Relaxed structures: BaV2F12

Sheets with different numbers of (001) layers were taken from layered BaV2F12, stacked as in the bulk. Indices refer to the conventional cell of the ordered crystal (P1). Each sheet stands free in vacuum, and its atoms and in-plane lattice relaxed.

BaV2F12 (P1), relaxed in rVV10:
15
Lattice="4.8671 -0.0729 -0.1062 -2.358 4.7407 0.187 -1.995 -1.2937 9.4803" pbc="T T T"
F -1.291 2.388 0.671
F 0.204 4.319 1.255
F 0.919 1.929 1.745
V -0.468 2.922 2.324
F -1.928 3.956 2.522
F -1.208 1.547 3.104
F 0.335 3.53 3.735
F -2.356 2.538 5.385
F -0.809 0.491 5.764
F -0.04 2.79 6.579
V -1.523 1.773 6.702
F 1.942 0.691 7.098
F -2.146 3.101 7.898
F -0.706 1.084 8.291
Ba 2.823 -1.239 9.07

BaV2F12 (P1), relaxed in r2SCAN+rVV10:
15
Lattice="4.798 -0.079 -0.0223 -2.3252 4.685 0.3298 -1.7987 -0.9043 9.3599" pbc="T T T"
F 3.492 2.233 0.725
F 0.154 4.192 1.404
F 0.847 1.814 1.811
V -0.522 2.778 2.401
F -1.953 3.804 2.61
F -1.284 1.418 3.122
F 0.282 3.319 3.809
F -2.076 2.984 5.437
F -0.566 0.956 5.809
V -1.286 2.207 6.74
F 0.178 3.206 6.683
F 2.115 1.13 7.163
F -1.919 3.483 7.938
F -0.52 1.479 8.303
Ba 2.948 -0.869 9.037

A sheet of BaV2F12 (P1), 1 layer, relaxed in r2SCAN+D3(BJ):
15
Lattice="5.2819 0.0067 0 -2.2275 4.3025 0 0 0 20.8494" pbc="T T F"
F -0.08 2.426 6.573
F 3.197 0.389 7.088
F -1.418 4.258 7.806
V 0.151 3.437 7.931
F 1.666 2.668 8.443
F -0.738 2.231 9.033
F 2.559 0.103 9.54
Ba 2.934 4.29 10.448
F 1.526 2.099 11.356
F -0.867 2.48 11.863
F 0.878 4.191 12.453
V 0.631 2.51 12.965
F 0.395 0.755 13.09
F 2.127 2.454 13.808
F -0.328 2.906 14.323

A sheet of BaV2F12 (P1), 1 layer, relaxed in rVV10:
15
Lattice="5.3121 0.009 0 -2.2383 4.3237 0 0 0 20.8494" pbc="T T F"
F -0.074 2.418 6.529
F 3.217 0.399 7.038
F -1.439 4.277 7.773
V 0.156 3.452 7.902
F 1.696 2.679 8.425
F -0.743 2.227 9.026
F 2.574 0.117 9.534
Ba 2.948 4.312 10.448
F 1.546 2.103 11.362
F -0.884 2.501 11.87
F 0.893 4.231 12.471
V 0.635 2.527 12.994
F 0.387 0.748 13.123
F 2.148 2.466 13.858
F -0.342 2.937 14.367

A sheet of BaV2F12 (P1), 1 layer, relaxed in r2SCAN+rVV10:
15
Lattice="5.2479 0.0083 0 -2.2117 4.2721 0 0 0 20.8494" pbc="T T F"
F -0.075 2.408 6.575
F 3.189 0.4 7.105
F -1.416 4.238 7.804
V 0.151 3.416 7.936
F 1.66 2.639 8.454
F -0.747 2.214 9.034
F 2.539 0.107 9.548
Ba 2.916 4.261 10.448
F 1.518 2.079 11.348
F -0.87 2.452 11.862
F 0.866 4.172 12.442
V 0.629 2.491 12.961
F 0.397 0.737 13.092
F 2.132 2.441 13.791
F -0.324 2.889 14.321

A sheet of BaV2F12 (P1), 2 layers, relaxed in r2SCAN+D3(BJ):
30
Lattice="5.2762 0.0015 0 -2.2292 4.3 0 0 0 30.3109" pbc="T T F"
F -0.076 2.424 6.554
F 3.201 0.387 7.077
F -1.417 4.253 7.789
V 0.151 3.432 7.915
F 1.665 2.662 8.43
F -0.739 2.224 9.013
F 2.559 0.098 9.528
Ba 2.929 4.276 10.436
F 1.529 2.088 11.354
F -0.868 2.461 11.841
F 0.868 4.176 12.454
V 0.622 2.493 12.958
F 0.39 0.737 13.077
F 2.108 2.434 13.817
F -0.362 2.878 14.303
F 5.266 0.018 16.021
F 1.084 2.249 16.6
F 3.944 1.829 17.273
V 0.228 0.992 17.403
F 1.733 0.201 17.916
F 2.376 4.084 18.488
F 0.402 1.946 19.025
Ba 3.001 1.834 19.916
F -0.631 3.945 20.831
F 4.479 0.023 21.33
F 0.942 1.735 21.93
V 0.697 0.054 22.439
F 3.511 2.599 22.561
F -0.038 4.298 23.286
F 5.009 0.446 23.795

A sheet of BaV2F12 (P1), 2 layers, relaxed in rVV10:
30
Lattice="5.3043 0.0048 0 -2.2385 4.3227 0 0 0 30.3109" pbc="T T F"
F -0.07 2.42 6.496
F 3.221 0.4 7.015
F -1.437 4.276 7.744
V 0.156 3.45 7.873
F 1.696 2.676 8.398
F -0.742 2.223 8.993
F 2.573 0.114 9.51
Ba 2.944 4.305 10.423
F 1.551 2.099 11.343
F -0.881 2.49 11.834
F 0.891 4.223 12.461
V 0.631 2.517 12.972
F 0.383 0.737 13.096
F 2.133 2.447 13.849
F -0.369 2.92 14.332
F 3.051 4.326 15.987
F 1.093 2.264 16.572
F 3.947 1.836 17.257
V 0.228 0.989 17.39
F 1.758 0.19 17.907
F 2.385 4.087 18.494
F 0.403 1.959 19.037
Ba 3.013 1.841 19.93
F -0.622 3.958 20.849
F 4.49 0.033 21.35
F 0.957 1.76 21.963
V 0.7 0.055 22.481
F 3.521 2.603 22.606
F -0.028 4.316 23.348
F 5.023 0.464 23.852

A sheet of BaV2F12 (P1), 2 layers, relaxed in r2SCAN+rVV10:
30
Lattice="5.2417 0.0054 0 -2.2115 4.265 0 0 0 30.3109" pbc="T T F"
F -0.071 2.398 6.59
F 3.186 0.397 7.129
F -1.419 4.222 7.823
V 0.148 3.402 7.955
F 1.658 2.627 8.475
F -0.746 2.197 9.05
F 2.533 0.098 9.572
Ba 2.907 4.236 10.472
F 1.52 2.057 11.386
F -0.872 2.422 11.877
F 0.857 4.142 12.488
V 0.618 2.46 12.993
F 0.387 0.704 13.113
F 2.108 2.401 13.844
F -0.364 2.843 14.34
F -0.008 0.033 15.98
F 1.096 2.259 16.582
F 3.914 1.842 17.236
V 0.23 0.999 17.369
F 1.729 0.198 17.883
F 2.355 4.063 18.451
F 0.402 1.945 18.996
Ba 2.985 1.83 19.88
F -0.621 3.912 20.787
F 4.444 0.026 21.294
F 0.937 1.738 21.884
V 0.698 0.058 22.399
F 3.494 2.574 22.528
F 2.199 0.004 23.233
F 4.983 0.459 23.758
